Relaxed structures: R-3c LaAlO3(10-14) on P21/c La2Si2O7(011)

2 cells of LaAlO3(10-14) on 1 of La2Si2O7(011), with [1-210] along [100]; the film is strained by +4.4% and +1.4% in the plane and −1.4% along its normal. The learned potential PET-MAD placed the film on the substrate, for up to three pairs of terminations. DFT then relaxed up to 6 Å on each side of the interface, with the rest of the substrate held and the rest of the film rigid, and the same atoms of each slab alone.

The interface (28 Al, 52 La, 168 O and 24 Si atoms), relaxed in r2SCAN+rVV10:
272
Lattice="5.4243 0 0 -0.0936 15.7818 0 0 0 53.76" pbc="T T F"
La 4.159 8.813 6.729
La 4.361 2.788 6.935
O 2.598 10.458 6.946
O 1.254 2.454 7.162
O -0.059 10.707 7.305
O 0.51 7.665 7.388
O 4.003 0.796 7.547
La 3.93 12.674 7.938
Si 1.398 10.665 8.039
O 2.923 4.249 8.133
O 0.158 4.462 8.205
Si 1.486 3.535 8.338
O 3.037 7.548 8.253
O 5.3 14.545 8.613
Si 1.482 7.847 8.679
O 1.75 12.05 8.771
Si 4.056 15.571 8.795
O 2.789 14.564 8.928
O 1.398 9.43 9.109
La 4.201 5.778 9.58
O 1.453 2.929 9.88
O 0.997 6.945 9.913
O 4.534 12.316 10.025
O 4.272 0.711 10.143
La 1.281 13.653 10.519
O 3.96 10.018 11.099
Si 1.524 3.777 11.267
O 2.748 4.847 11.265
O 3.736 7.356 11.352
Si 4.138 11.605 11.412
O 0.158 4.639 11.546
Si 4.211 0.273 11.694
O -0.082 15.005 12.044
Si 3.972 8.756 12.089
O 2.79 12.223 12.078
O 2.753 15.262 12.12
La 1.401 6.818 12.244
O -0.044 11.924 12.409
O 4.497 1.539 12.649
O 1.871 2.879 12.558
O 5.337 8.669 12.984
O 2.748 8.839 13.192
La 4.075 3.812 13.383
La 1.358 0.878 13.543
La 4.066 13.662 13.816
La 1.349 10.728 13.976
O 2.677 5.701 14.167
O 0.087 5.87 14.374
O 0.927 13.001 14.71
O 3.553 11.661 14.801
O 0.044 2.616 14.95
La 4.023 7.722 15.115
O 2.578 15.059 15.239
O 2.634 2.317 15.281
Si 1.452 5.784 15.27
O -0.011 15.317 15.315
Si 1.214 14.267 15.664
O 5.299 9.881 15.772
Si 1.278 2.92 15.963
O 1.738 7.153 16.07
Si 3.943 10.743 16.066
O 2.71 9.691 16.175
O 1.448 4.509 16.271
La 4.108 0.986 16.755
O 1.217 13.835 17.227
O 0.888 2.108 17.298
O 4.537 7.585 17.341
O 4.113 11.64 17.412
La 1.317 8.707 17.884
O 3.976 5.184 18.367
O 2.715 0.002 18.463
O 3.686 2.54 18.569
Si 1.388 14.732 18.573
Si 4.147 6.773 18.676
O 0.031 15.594 18.867
Si 4.117 11.208 18.975
O 5.342 10.158 19.324
Si 3.973 3.909 19.369
O 2.79 7.377 19.358
O 2.753 10.415 19.4
La 1.401 1.971 19.524
O 5.38 7.077 19.689
O 1.778 13.814 19.838
O 4.404 12.474 19.929
O 5.337 3.823 20.265
O 2.748 3.993 20.472
La 3.982 14.747 20.663
La 1.264 11.813 20.823
La 4.066 8.816 21.096
La 1.349 5.881 21.256
O 2.677 0.854 21.447
O 0.087 1.024 21.654
O 0.927 8.154 21.99
O 3.553 6.814 22.081
O -0.049 13.551 22.23
La 4.023 2.875 22.395
Si 1.452 0.933 22.535
O 2.578 10.213 22.519
O -0.004 10.459 22.566
O 2.503 13.254 22.588
Si 1.209 9.416 22.957
O 5.314 5.106 23.111
O 1.757 2.328 23.278
Si 1.157 13.866 23.269
O 2.777 4.817 23.368
Si 3.938 5.957 23.375
O 1.34 15.476 23.571
La 3.987 11.819 24.067
O 1.115 8.951 24.517
O 0.692 13.154 24.625
O 3.927 6.868 24.731
O 4.666 2.558 24.775
La 1.277 3.989 24.977
O 3.378 13.548 25.618
O 2.44 10.889 25.725
Si 1.145 9.911 25.857
O 5.315 10.945 25.936
O 3.621 0.422 25.977
Si 4.039 2.042 26.148
O 5.356 5.364 26.246
Si 3.986 6.184 26.239
O 2.632 5.341 26.41
O 2.584 2.636 26.504
Si 3.892 14.699 26.568
La 1.295 12.695 26.762
O 0.006 14.784 26.995
O 1.143 9.06 27.217
La 1.558 0.747 27.358
O 5.031 2.181 27.453
O 4.003 7.172 27.536
La 1.283 6.891 27.554
O 2.932 14.555 27.911
O 0.143 5.264 29.103
O -0.013 13.012 29.083
O 2.808 1.323 29.236
O 3.335 9.369 29.285
La 4.225 3.254 29.66
La 4.244 7.327 30.004
O 1.369 7.588 29.974
La 4.063 15.029 30.02
Al 1.777 9.341 30.188
O 1.476 11.171 30.243
La 4.273 11.177 30.158
Al 1.248 13.17 30.33
O 1.247 15.149 30.277
O 1.277 3.17 30.356
Al 1.306 4.979 30.362
Al 1.507 1.292 30.491
O 3.003 5.242 30.848
O 5.191 1.265 31.167
O 2.893 13.199 31.216
O -0.054 9.269 31.459
O 0.173 13.14 31.739
O 0.339 5.405 31.763
O 2.618 9.235 31.768
O 2.527 1.295 31.887
Al 4.119 1.339 32.802
O 4.256 3.333 32.793
O 4.021 7.192 32.837
La 1.428 7.338 32.819
Al 4.267 5.264 32.858
Al 4.096 9.227 32.851
La 1.401 11.115 32.866
O 4.142 11.227 32.891
Al 4.137 13.169 32.869
La 1.372 15.063 32.916
O 4.012 15.124 32.866
La 1.455 3.271 32.966
O 0.181 1.261 34.083
O 2.762 5.156 34.085
O 2.698 13.106 34.126
O 0.053 5.35 34.241
O 0.058 9.129 34.179
O 2.783 9.314 34.217
O -0.004 13.275 34.233
O 2.914 1.479 34.269
Al 1.465 1.33 35.504
O 1.295 3.304 35.507
La 4.161 3.303 35.502
Al 1.442 5.276 35.504
O 1.589 7.249 35.5
La 4.146 7.246 35.505
Al 1.418 9.221 35.504
O 1.248 11.195 35.507
La 4.114 11.194 35.502
Al 1.395 13.167 35.504
O 1.542 15.14 35.5
La 4.099 15.136 35.505
O 2.948 1.435 36.697
O 5.382 5.387 36.698
O 2.901 9.326 36.697
O 5.336 13.278 36.698
O 0.239 1.214 36.945
O 2.67 5.166 36.944
O 0.192 9.105 36.945
O 2.624 13.057 36.944
Al 4.177 1.323 38.136
La 1.457 3.293 38.138
O 4.324 3.296 38.133
Al 4.154 5.268 38.136
La 1.425 7.241 38.134
O 3.984 7.242 38.14
Al 4.13 9.214 38.136
La 1.411 11.184 38.138
O 4.277 11.187 38.133
Al 4.107 13.159 38.136
La 1.379 15.132 38.134
O 3.937 15.133 38.14
O 2.694 1.434 39.331
O 0.212 5.373 39.33
O 2.647 9.325 39.331
O 0.166 13.264 39.33
O 5.406 1.213 39.576
O 2.927 5.152 39.578
O 5.359 9.104 39.576
O 2.88 13.043 39.578
Al 1.465 1.315 40.769
O 1.295 3.289 40.773
La 4.161 3.288 40.767
Al 1.442 5.261 40.769
O 1.589 7.234 40.766
La 4.146 7.231 40.77
Al 1.419 9.206 40.769
O 1.248 11.18 40.773
La 4.114 11.179 40.767
Al 1.395 13.152 40.769
O 1.542 15.125 40.766
La 4.099 15.121 40.77
O 0.063 1.198 42.032
O 2.846 5.149 42.032
O 0.017 9.089 42.032
O 2.799 13.04 42.032
O 2.787 1.427 42.134
O 0.117 5.375 42.13
O 2.74 9.318 42.134
O 0.07 13.266 42.13
Al 4.204 1.318 43.408
La 1.465 3.276 43.399
O 4.299 3.295 43.424
Al 4.129 5.262 43.41
La 1.42 7.223 43.404
O 4.002 7.245 43.428
Al 4.157 9.209 43.408
La 1.419 11.167 43.399
O 4.252 11.186 43.424
Al 4.082 13.153 43.41
La 1.374 15.114 43.404
O 3.955 15.136 43.428
O 0.253 1.24 44.492
O 2.654 5.182 44.49
O 0.206 9.131 44.492
O 2.607 13.072 44.49
O 2.925 1.418 44.991
O -0.023 5.359 44.977
O 2.878 9.309 44.991
O -0.07 13.249 44.977
Al 1.242 1.318 45.963
O 1.349 3.32 46.028
Al 1.664 5.261 45.961
O 1.524 7.254 46.029
Al 1.196 9.209 45.963
O 1.302 11.211 46.028
Al 1.617 13.152 45.961
O 1.477 15.145 46.029
La 4.192 3.318 46.113
La 4.117 7.26 46.111
La 4.146 11.209 46.113
La 4.07 15.151 46.111
O 5.204 1.294 47.043
O 3.136 5.24 47.037
O 5.157 9.185 47.043
O 3.09 13.131 47.037

The strained slab of R-3c LaAlO3(10-14) alone (28 Al, 28 La and 84 O atoms), relaxed in r2SCAN+rVV10:
140
Lattice="5.4243 0 0 -0.0936 15.7818 0 0 0 32" pbc="T T F"
O 3.152 1.346 7.094
O 5.182 5.289 7.097
O 3.106 9.236 7.094
O 5.136 13.18 7.097
La 4.181 3.273 8.009
La 4.131 7.218 8.009
La 4.135 11.163 8.009
La 4.084 15.109 8.009
O 1.378 3.284 8.102
O 1.515 7.227 8.103
O 1.331 11.174 8.102
O 1.468 15.117 8.103
Al 1.692 1.319 8.168
Al 1.22 5.271 8.17
Al 1.645 9.21 8.168
Al 1.173 13.162 8.17
O 0.002 1.241 9.137
O 2.913 5.192 9.141
O -0.044 9.132 9.137
O 2.866 13.083 9.141
O 2.675 1.404 9.639
O 0.237 5.351 9.641
O 2.628 9.295 9.639
O 0.19 13.242 9.641
Al 4.149 1.329 10.723
La 1.461 3.298 10.73
O 4.306 3.296 10.696
Al 4.185 5.274 10.722
La 1.428 7.244 10.736
O 4.008 7.244 10.699
Al 4.103 9.22 10.724
La 1.414 11.188 10.73
O 4.26 11.187 10.696
Al 4.139 13.165 10.722
La 1.381 15.136 10.736
O 3.961 15.135 10.698
O 0.145 1.222 11.994
O 2.766 5.166 11.993
O 0.098 9.113 11.994
O 2.72 13.056 11.993
O 2.865 1.458 12.095
O 0.041 5.399 12.097
O 2.818 9.349 12.095
O -0.006 13.29 12.097
Al 1.468 1.33 13.367
O 1.298 3.304 13.371
La 4.163 3.303 13.365
Al 1.444 5.276 13.367
O 1.591 7.249 13.364
La 4.148 7.245 13.368
Al 1.421 9.221 13.367
O 1.251 11.195 13.371
La 4.117 11.194 13.365
Al 1.397 13.167 13.367
O 1.544 15.14 13.364
La 4.101 15.136 13.368
O 2.95 1.435 14.561
O 5.385 5.387 14.562
O 2.903 9.325 14.561
O 5.338 13.277 14.562
O 0.241 1.214 14.808
O 2.673 5.166 14.807
O 0.194 9.104 14.808
O 2.626 13.056 14.807
Al 4.179 1.323 16
La 1.46 3.292 16.001
O 4.327 3.296 15.997
Al 4.156 5.268 16
La 1.428 7.241 15.998
O 3.986 7.242 16.003
Al 4.133 9.214 16
La 1.413 11.183 16.001
O 4.28 11.187 15.997
Al 4.109 13.159 16
La 1.381 15.132 15.998
O 3.939 15.133 16.003
O 2.696 1.434 17.195
O 0.215 5.372 17.194
O 2.649 9.325 17.195
O 0.168 13.263 17.194
O 5.408 1.213 17.44
O 2.93 5.152 17.441
O 5.362 9.104 17.44
O 2.883 13.042 17.441
Al 1.468 1.315 18.633
O 1.298 3.289 18.636
La 4.163 3.288 18.631
Al 1.444 5.261 18.633
O 1.591 7.234 18.63
La 4.148 7.23 18.634
Al 1.421 9.206 18.633
O 1.251 11.18 18.636
La 4.117 11.179 18.631
Al 1.397 13.152 18.633
O 1.544 15.125 18.63
La 4.102 15.121 18.634
O 0.066 1.198 19.896
O 2.849 5.149 19.896
O 0.019 9.089 19.896
O 2.802 13.04 19.896
O 2.789 1.426 19.997
O 0.119 5.375 19.994
O 2.742 9.317 19.997
O 0.072 13.266 19.994
Al 4.206 1.318 21.272
La 1.468 3.276 21.263
O 4.301 3.295 21.288
Al 4.131 5.262 21.274
La 1.423 7.223 21.268
O 4.005 7.245 21.292
Al 4.159 9.209 21.272
La 1.421 11.167 21.263
O 4.255 11.186 21.288
Al 4.084 13.153 21.274
La 1.376 15.114 21.268
O 3.958 15.136 21.292
O 0.255 1.24 22.356
O 2.657 5.181 22.354
O 0.208 9.13 22.356
O 2.61 13.072 22.354
O -0.021 5.358 22.84
O -0.068 13.249 22.84
O 2.927 1.418 22.854
O 2.881 9.309 22.854
Al 1.245 1.318 23.827
Al 1.666 5.261 23.825
Al 1.198 9.209 23.827
Al 1.619 13.151 23.825
O 1.351 3.32 23.892
O 1.527 7.254 23.892
O 1.305 11.211 23.892
O 1.48 15.145 23.892
La 4.195 3.318 23.976
La 4.119 7.26 23.975
La 4.148 11.209 23.976
La 4.072 15.151 23.975
O 5.206 1.294 24.906
O 3.139 5.24 24.901
O 5.16 9.185 24.906
O 3.092 13.13 24.901
